Relaxed structures from a DFT study of the gas-phase oxidative addition MoBr4 + H2 → MoH2Br4

They can include metastable forms and fragments. Learned potentials proposed many of the starting structures.

A free molecule (4 Br, 2 H and 1 Mo atoms, singlet), relaxed in ωB97X-D3(BJ):
7
pbc="F F F"
Mo 0.225 -0.259 -0.079
Br 2.023 -0.221 1.536
Br -1.327 -1.305 1.4
Br 1.049 1.624 -1.294
Br -0.587 -1.405 -2.045
H -1.13 0.582 -0.364
H -0.252 0.983 0.845
